Relaxed point defects in Ca4RhIn7O16 (Pm)

Each is one defect in a periodic cell, named by the atoms that it adds and removes. Nearby atoms may have rearranged, and its site needn't be the most stable one. Unless it was free, the lattice is the bulk crystal's, which may come from another functional.

Cd in place of one In atom (Ca12CdIn20O48Rh3, charge -1), relaxed in r2SCAN:
84
Lattice="9.5836 0 0.0408 0 9.6167 0 0.0282 0 11.2531" pbc="T T T"
O 5.931 3.204 0.418
O 5.931 6.41 0.42
O 5.934 9.616 0.428
O 8.755 9.614 0.845
O 8.754 3.206 0.853
O 8.752 6.409 0.853
Rh 4.012 -0.001 1.197
In 0.728 1.599 1.235
Rh 4.012 3.206 1.197
In 0.724 4.807 1.238
Rh 4.012 6.41 1.196
In 0.727 8.014 1.235
Ca 7.128 1.6 1.748
Ca 7.123 8.013 1.746
Ca 7.123 4.807 1.753
O 2.049 -0.001 1.965
O 2.049 3.206 1.968
O 2.049 6.408 1.967
O 4.49 1.612 2.397
O 4.485 4.808 2.409
O 4.491 8.004 2.396
O 9.378 1.598 3.178
O 9.375 4.807 3.179
O 9.387 8.016 3.182
O 6.801 -0.001 3.62
O 6.782 3.211 3.617
O 6.783 6.406 3.619
Ca 2.42 1.599 3.833
Ca 2.404 4.809 3.84
Ca 2.415 8.019 3.833
In 5.472 1.599 4.366
In 8.817 3.201 4.444
In 5.465 4.808 4.375
In 8.816 6.414 4.445
In 5.471 8.017 4.365
In 8.828 9.615 4.459
O 4.008 0.001 4.664
O 3.979 3.211 4.783
O 3.978 6.406 4.782
O 1.247 3.208 5.301
O 1.247 6.406 5.303
O 1.271 9.615 5.32
O 8.394 1.596 5.914
O 8.372 4.807 5.897
O 8.391 8.019 5.914
O 5.689 1.692 6.483
O 5.628 4.809 6.52
O 5.685 7.928 6.483
In 0.823 1.611 6.809
In 0.832 4.807 6.795
In 0.823 8.004 6.81
In 4.126 3.184 6.943
In 4.125 6.432 6.942
Cd 4.014 9.615 6.88
Ca 7.278 3.211 7.346
Ca 7.275 6.409 7.347
Ca 7.142 0.002 7.351
O 2.81 4.809 7.669
O 2.743 1.709 7.76
O 2.741 7.906 7.764
O 0.185 0 8.018
O 0.104 3.222 7.99
O 0.099 6.393 7.988
O 4.999 -0.001 8.919
O 4.963 3.211 8.924
O 4.964 6.403 8.922
O 7.594 1.603 9.322
O 7.59 4.807 9.337
O 7.595 8.013 9.322
Ca 2.571 9.612 9.581
Ca 2.565 3.202 9.665
Ca 2.566 6.406 9.666
In 8.955 0 9.982
In 8.954 3.203 9.993
In 8.954 6.411 9.993
In 5.6 1.598 10.139
In 5.605 4.808 10.148
In 5.6 8.017 10.138
O 0.899 1.606 10.369
O 0.899 4.807 10.367
O 0.899 8.007 10.368
O 3.633 1.602 11.15
O 3.635 4.807 11.148
O 3.634 8.014 11.148

Cd in place of one In atom (Ca12CdIn20O48Rh3, charge +1), loosely relaxed in r2SCAN:
84
Lattice="9.5836 0 0.0408 0 9.6167 0 0.0282 0 11.2531" pbc="T T T"
O 5.888 0.014 0.304
O 5.94 3.235 0.443
O 5.945 6.412 0.452
O 8.738 0.005 0.867
O 8.771 3.213 0.881
O 8.751 6.417 0.854
Rh 4.007 0 1.148
In 0.745 1.605 1.245
Rh 4 3.217 1.175
In 0.736 4.819 1.241
Rh 4.012 6.418 1.204
In 0.717 8.018 1.234
Ca 7.188 1.616 1.691
Ca 7.162 4.81 1.766
Ca 7.142 8.007 1.774
O 2.056 3.21 1.957
O 2.055 6.42 1.961
O 2.06 9.611 1.954
O 4.435 1.608 2.341
O 4.432 4.793 2.422
O 4.502 8.019 2.382
O 9.413 1.598 3.2
O 9.404 4.798 3.19
O 9.392 8.007 3.181
O 6.777 3.171 3.618
O 6.788 6.368 3.621
O 6.807 9.602 3.602
Ca 2.391 1.595 3.83
Ca 2.379 4.807 3.846
Ca 2.423 7.995 3.792
In 5.462 1.548 4.191
In 8.818 3.2 4.449
In 5.472 4.769 4.388
In 8.828 6.399 4.44
In 5.485 7.964 4.359
In 8.846 9.608 4.438
O 4.058 0.009 4.613
O 3.982 6.354 4.782
O 4.1 3.049 4.894
O 1.263 3.194 5.319
O 1.259 6.407 5.314
O 1.297 0.001 5.353
O 8.3 1.59 5.899
O 8.369 4.791 5.896
O 8.404 8.002 5.883
O 5.622 4.725 6.545
O 5.657 7.904 6.469
Cd 3.734 9.521 6.723
In 0.796 1.62 6.818
In 0.821 4.812 6.805
In 0.809 7.983 6.814
In 4.125 6.408 6.941
In 4.066 3.198 7.027
O 5.628 1.455 7.11
Ca 7.253 6.365 7.331
Ca 7.324 9.503 7.298
Ca 7.326 3.209 7.427
O 2.79 4.832 7.689
O 2.724 1.673 7.772
O 2.733 7.896 7.814
O 0.09 3.223 7.996
O 0.058 6.399 7.985
O 0.181 9.614 8.034
O 5.316 0.525 8.292
O 4.992 6.453 8.916
O 4.886 3.287 8.986
O 7.579 4.824 9.344
O 7.563 8.054 9.312
O 7.619 1.656 9.392
Ca 2.414 0.025 9.58
Ca 2.551 3.228 9.709
Ca 2.556 6.414 9.682
In 8.923 0.032 10.011
In 8.967 3.238 10.023
In 8.947 6.424 9.995
In 5.629 1.7 10.148
In 5.608 4.841 10.18
In 5.654 7.956 10.198
O 0.889 1.618 10.383
O 0.893 4.826 10.369
O 0.873 8.027 10.371
O 3.654 1.568 11.077
O 3.672 8.055 11.08
O 3.632 4.837 11.157
